Relaxed structures: Nb10Mo

One point defect at a time was put into Nb10Mo: Nb vacancy (site 2 of 5); Nb vacancy (site 4 of 5); O interstitial. The perfect cell has 33 atoms. Its lattice was held, and the atoms relaxed.

A neutral Nb vacancy (site 2 of 5) in Nb10Mo (C2/m), 33-atom cell, relaxed in r2SCAN:
32
Lattice="3.5608 0 -6.2521 6.7351 -6.965 -0.0141 -6.7351 -6.965 0.0141" pbc="T T T"
Nb 0.832 -9.219 -5.739
Nb 7.535 -6.965 -5.682
Nb 0.832 -4.711 -5.739
Nb 4.701 -6.965 -5.166
Nb 4.694 -11.615 -5.124
Nb 4.694 -2.315 -5.124
Nb 1.953 -11.644 -4.527
Nb 2.002 -6.965 -4.525
Nb 1.953 -2.286 -4.527
Nb -0.745 -6.965 -4.141
Nb 5.984 -9.295 -3.956
Nb 5.984 -4.635 -3.956
Nb 3.144 -9.315 -3.452
Nb 3.144 -4.615 -3.452
Nb -3.516 -6.965 -3.418
Nb 0.376 -9.265 -2.8
Nb 7.063 -6.965 -2.794
Nb 0.376 -4.665 -2.8
Nb -2.33 -9.276 -2.318
Nb -2.33 -4.654 -2.318
Nb 4.312 -6.965 -2.243
Nb 1.565 -6.965 -1.736
Nb 1.683 -11.763 -1.626
Nb 1.683 -2.167 -1.626
Nb -1.17 -11.605 -1.088
Nb -1.23 -6.965 -1.113
Nb -1.17 -2.325 -1.088
Nb 2.707 -9.32 -0.55
Nb 2.707 -4.61 -0.55
Mo -0.004 -9.302 -0.018
Mo 6.717 -6.965 -0.035
Mo -0.004 -4.628 -0.018

A neutral Nb vacancy (site 2 of 5) in Nb10Mo (C2/m), 33-atom cell, relaxed in PBEsol:
32
Lattice="3.5432 0 -6.1824 6.6889 -6.9035 -0.0214 -6.6889 -6.9035 0.0214" pbc="T T T"
Nb 0.822 -9.145 -5.663
Nb 0.822 -4.662 -5.663
Nb 7.494 -6.903 -5.625
Nb 4.673 -11.514 -5.068
Nb 4.678 -6.903 -5.104
Nb 4.673 -2.293 -5.068
Nb 1.954 -11.536 -4.481
Nb 1.985 -6.903 -4.482
Nb 1.954 -2.271 -4.481
Nb -0.748 -6.903 -4.072
Nb 5.943 -9.216 -3.926
Nb 5.943 -4.591 -3.926
Nb 3.129 -9.229 -3.41
Nb -3.498 -6.903 -3.366
Nb 3.129 -4.578 -3.41
Nb 0.376 -9.184 -2.77
Nb 7.03 -6.903 -2.778
Nb 0.376 -4.623 -2.77
Nb -2.318 -9.195 -2.274
Nb -2.318 -4.612 -2.274
Nb 4.301 -6.903 -2.23
Nb 1.556 -6.903 -1.711
Nb 1.661 -11.641 -1.617
Nb 1.661 -2.166 -1.617
Nb -1.161 -11.502 -1.082
Nb -1.227 -6.903 -1.097
Nb -1.161 -2.305 -1.082
Nb 2.7 -9.235 -0.55
Nb 2.7 -4.572 -0.55
Mo -0.002 -9.218 -0.017
Mo 6.679 -6.903 -0.042
Mo -0.002 -4.589 -0.017

A neutral Nb vacancy (site 4 of 5) in Nb10Mo (C2/m), 33-atom cell, relaxed in r2SCAN:
32
Lattice="3.5608 0 -6.2521 6.7351 -6.965 -0.0141 -6.7351 -6.965 0.0141" pbc="T T T"
Mo 3.574 -9.326 -6.236
Mo 3.574 -4.604 -6.236
Nb 0.834 -9.31 -5.677
Nb 7.49 -6.965 -5.743
Nb 0.834 -4.62 -5.677
Nb 4.752 -11.668 -5.136
Nb 4.707 -6.965 -5.101
Nb 4.752 -2.262 -5.136
Nb 1.967 -6.965 -4.664
Nb 1.979 -11.608 -4.557
Nb 1.979 -2.322 -4.557
Nb 5.9 -9.312 -3.942
Nb -0.749 -6.965 -3.945
Nb 5.9 -4.618 -3.942
Nb -3.616 -6.965 -3.545
Nb 3.163 -9.277 -3.448
Nb 3.163 -4.653 -3.448
Nb 0.416 -9.314 -2.8
Nb 7.099 -6.965 -2.778
Nb 0.416 -4.615 -2.8
Nb 4.291 -6.965 -2.301
Nb -2.305 -9.161 -2.233
Nb -2.305 -4.768 -2.233
Nb 1.648 -11.635 -1.702
Nb 1.385 -6.965 -1.66
Nb 1.648 -2.295 -1.702
Nb -1.178 -11.61 -1.1
Nb -1.178 -2.32 -1.1
Nb 2.705 -9.295 -0.564
Nb -3.857 -6.965 -0.63
Nb 2.705 -4.634 -0.564
Mo 6.742 -6.965 -0.029

A neutral Nb vacancy (site 4 of 5) in Nb10Mo (C2/m), 33-atom cell, relaxed in PBEsol:
32
Lattice="3.5432 0 -6.1824 6.6889 -6.9035 -0.0214 -6.6889 -6.9035 0.0214" pbc="T T T"
Mo 3.557 -9.235 -6.169
Mo 3.557 -4.572 -6.169
Nb 7.448 -6.903 -5.678
Nb 0.823 -9.216 -5.609
Nb 0.823 -4.591 -5.609
Nb 4.723 -11.553 -5.076
Nb 4.685 -6.903 -5.062
Nb 4.723 -2.254 -5.076
Nb 1.965 -6.903 -4.619
Nb 1.977 -11.504 -4.503
Nb 1.977 -2.303 -4.503
Nb 5.869 -9.227 -3.914
Nb -0.754 -6.903 -3.896
Nb 5.869 -4.58 -3.914
Nb -3.581 -6.903 -3.469
Nb 3.147 -9.195 -3.408
Nb 3.147 -4.612 -3.408
Nb 0.418 -9.223 -2.772
Nb 7.055 -6.903 -2.767
Nb 0.418 -4.584 -2.772
Nb 4.275 -6.903 -2.282
Nb -2.288 -9.081 -2.195
Nb -2.288 -4.726 -2.195
Nb 1.618 -11.525 -1.679
Nb 1.405 -6.903 -1.655
Nb 1.618 -2.282 -1.679
Nb -1.171 -11.501 -1.091
Nb -1.171 -2.306 -1.091
Nb 2.706 -9.214 -0.567
Nb -3.863 -6.903 -0.602
Nb 2.706 -4.593 -0.567
Mo 6.692 -6.903 -0.029

A neutral O interstitial in Nb10Mo (C2/m), 33-atom cell, relaxed in r2SCAN:
34
Lattice="3.5608 0 -6.2521 6.7351 -6.965 -0.0141 -6.7351 -6.965 0.0141" pbc="T T T"
Mo 3.587 -9.311 -6.215
Mo 3.587 -4.619 -6.215
Mo -2.858 -6.965 -5.946
Nb 0.873 -9.341 -5.681
Nb 7.617 -6.965 -5.722
Nb 0.873 -4.589 -5.681
Nb 4.729 -6.965 -5.167
Nb 4.811 -11.575 -5.073
Nb 4.811 -2.355 -5.073
Nb 1.952 -6.965 -4.566
Nb 1.999 -11.644 -4.507
Nb 1.999 -2.286 -4.507
Nb 5.983 -9.262 -3.953
Nb 5.983 -4.668 -3.953
Nb -0.694 -6.965 -3.868
Nb 3.17 -9.343 -3.459
Nb 3.17 -4.587 -3.459
Nb -3.476 -6.965 -3.345
Nb 0.397 -9.346 -2.741
Nb 7.109 -6.965 -2.742
Nb 0.397 -4.584 -2.741
Nb 4.104 -6.965 -2.514
Nb -2.343 -9.306 -2.245
Nb -2.343 -4.624 -2.245
Nb 1.648 -11.622 -1.669
Nb 1.541 -6.965 -1.678
Nb 1.648 -2.308 -1.669
Nb -1.135 -11.66 -1.08
Nb -1.137 -6.965 -1.076
O 5.581 -6.965 -1.11
Nb -1.135 -2.27 -1.08
Nb 2.758 -9.286 -0.532
Nb -3.871 -6.965 -0.495
Nb 2.758 -4.644 -0.532

A neutral O interstitial in Nb10Mo (C2/m), 33-atom cell, relaxed in PBEsol:
34
Lattice="3.5432 0 -6.1824 6.6889 -6.9035 -0.0214 -6.6889 -6.9035 0.0214" pbc="T T T"
Mo 3.571 -9.227 -6.146
Mo 3.571 -4.58 -6.146
Mo -2.837 -6.903 -5.872
Nb 7.57 -6.903 -5.659
Nb 0.868 -9.255 -5.612
Nb 0.868 -4.552 -5.612
Nb 4.711 -6.903 -5.109
Nb 4.785 -11.469 -5.015
Nb 4.785 -2.338 -5.015
Nb 1.994 -11.538 -4.458
Nb 1.947 -6.903 -4.517
Nb 1.994 -2.269 -4.458
Nb 5.946 -9.18 -3.918
Nb 5.946 -4.627 -3.918
Nb -0.69 -6.903 -3.826
Nb 3.152 -9.259 -3.416
Nb 3.152 -4.548 -3.416
Nb -3.458 -6.903 -3.296
Nb 0.399 -9.258 -2.716
Nb 7.067 -6.903 -2.723
Nb 0.399 -4.548 -2.716
Nb 4.082 -6.903 -2.488
Nb -2.324 -9.224 -2.21
Nb -2.324 -4.583 -2.21
Nb 1.537 -6.903 -1.654
Nb 1.632 -11.515 -1.648
Nb 1.632 -2.292 -1.648
Nb -1.127 -11.554 -1.068
Nb -1.128 -6.903 -1.065
O 5.545 -6.903 -1.102
Nb -1.127 -2.253 -1.068
Nb 2.746 -9.204 -0.532
Nb -3.848 -6.903 -0.49
Nb 2.746 -4.603 -0.532
